Relaxed structures from a DFT study of these cases:
- a parallel bilayer of WSi2N4 in AbBcBbA BcCaCcB stacking; sites lettered from the bottom, anions in capitals
- a parallel bilayer of WSi2N4 midway between AbBcBbA BcCaCcB and AbBcBbA CaAbAaC stacking; sites lettered from the bottom, anions in capitals

They can include metastable forms, forms that only their symmetry keeps from distorting, and reference structures, such as a clean host or a free molecule. Many lattices were held, and may come from another functional.

A free-standing sheet (4 N, 2 Si and 1 W atoms), relaxed in r2SCAN+rVV10 with the lattice free:
7
Lattice="2.5073 -1.4476 0 2.5073 1.4476 0 0 0 21" pbc="T T F"
N 0 0 7.019
Si 1.672 0 7.51
N 1.672 0 9.244
W 3.343 0 10.5
N 1.672 0 11.756
Si 1.672 0 13.49
N 0 0 13.981

A free-standing sheet (8 N, 4 Si and 2 W atoms), relaxed in r2SCAN+rVV10:
14
Lattice="2.5073 -1.4476 0 2.5073 1.4476 0 0 0 32" pbc="T T F"
N 0 0 7.544
Si 1.672 0 8.036
N 1.672 0 9.769
W 3.343 0 11.025
N 1.672 0 12.28
Si 1.672 0 14.014
N 0 0 14.503
N 1.672 0 17.497
Si 3.343 0 17.986
N 3.343 0 19.72
W 0 0 20.975
N 3.343 0 22.231
Si 3.343 0 23.965
N 1.672 0 24.456

A free-standing sheet (8 N, 4 Si and 2 W atoms), relaxed in r2SCAN+rVV10 with the layers' lateral shift held:
14
Lattice="2.5073 -1.4476 0 2.5073 1.4476 0 0 0 32" pbc="T T F"
N 0 0 7.503
Si 1.671 0 7.994
N 1.671 0 9.728
W 3.343 0 10.984
N 1.671 0 12.239
Si 1.672 0 13.973
N 0 0 14.462
N 2.508 0 17.538
Si 4.18 0 18.027
N 4.178 0 19.761
W 0.835 0 21.016
N 4.179 0 22.272
Si 4.179 0 24.006
N 2.507 0 24.497

A free-standing sheet (4 N, 2 Si and 1 W atoms), relaxed in rev-vdW-DF2 with the lattice free:
7
Lattice="2.5192 -1.4544 0 2.5192 1.4544 0 0 0 21" pbc="T T F"
N 0 0 7.002
Si 1.679 0 7.5
N 1.679 0 9.244
W 3.359 0 10.5
N 1.679 0 11.756
Si 1.679 0 13.5
N 0 0 13.998

A free-standing sheet (8 N, 4 Si and 2 W atoms), relaxed in rev-vdW-DF2:
14
Lattice="2.5192 -1.4544 0 2.5192 1.4544 0 0 0 32" pbc="T T F"
N 0 0 7.505
Si 1.679 0 8.003
N 1.679 0 9.748
W 3.359 0 11.004
N 1.679 0 12.26
Si 1.679 0 14.004
N 0 0 14.5
N 1.679 0 17.499
Si 3.359 0 17.996
N 3.359 0 19.741
W 0 0 20.996
N 3.359 0 22.252
Si 3.359 0 23.997
N 1.679 0 24.495

A free-standing sheet (8 N, 4 Si and 2 W atoms), relaxed in rev-vdW-DF2 with the layers' lateral shift held:
14
Lattice="2.5192 -1.4544 0 2.5192 1.4544 0 0 0 32" pbc="T T F"
N 0 0 7.463
Si 1.679 0 7.961
N 1.679 0 9.706
W 3.359 0 10.962
N 1.679 0 12.217
Si 1.68 0 13.962
N 0 0 14.459
N 2.52 0 17.541
Si 4.2 0 18.038
N 4.198 0 19.783
W 0.839 0 21.038
N 4.198 0 22.294
Si 4.198 0 24.039
N 2.519 0 24.537

A free-standing sheet (4 N, 2 Si and 1 W atoms), relaxed in LDA with the lattice free:
7
Lattice="2.4984 -1.4425 0 2.4984 1.4425 0 0 0 21" pbc="T T F"
N 0 0 7.035
Si 1.666 0 7.526
N 1.666 0 9.258
W 3.331 0 10.5
N 1.666 0 11.742
Si 1.666 0 13.474
N 0 0 13.965

A free-standing sheet (8 N, 4 Si and 2 W atoms), relaxed in LDA:
14
Lattice="2.4984 -1.4425 0 2.4984 1.4425 0 0 0 32" pbc="T T F"
N 0 0 7.569
Si 1.666 0 8.06
N 1.666 0 9.792
W 3.331 0 11.034
N 1.666 0 12.276
Si 1.666 0 14.008
N 0 0 14.497
N 1.666 0 17.502
Si 3.331 0 17.992
N 3.331 0 19.724
W 0 0 20.966
N 3.331 0 22.208
Si 3.331 0 23.94
N 1.666 0 24.431

A free-standing sheet (8 N, 4 Si and 2 W atoms), relaxed in LDA with the layers' lateral shift held:
14
Lattice="2.4984 -1.4425 0 2.4984 1.4425 0 0 0 32" pbc="T T F"
N 0 0 7.517
Si 1.665 0 8.008
N 1.665 0 9.74
W 3.331 0 10.982
N 1.665 0 12.224
Si 1.666 0 13.956
N 0 0 14.446
N 2.499 0 17.554
Si 4.165 0 18.044
N 4.164 0 19.776
W 0.833 0 21.018
N 4.164 0 22.26
Si 4.164 0 23.992
N 2.498 0 24.483
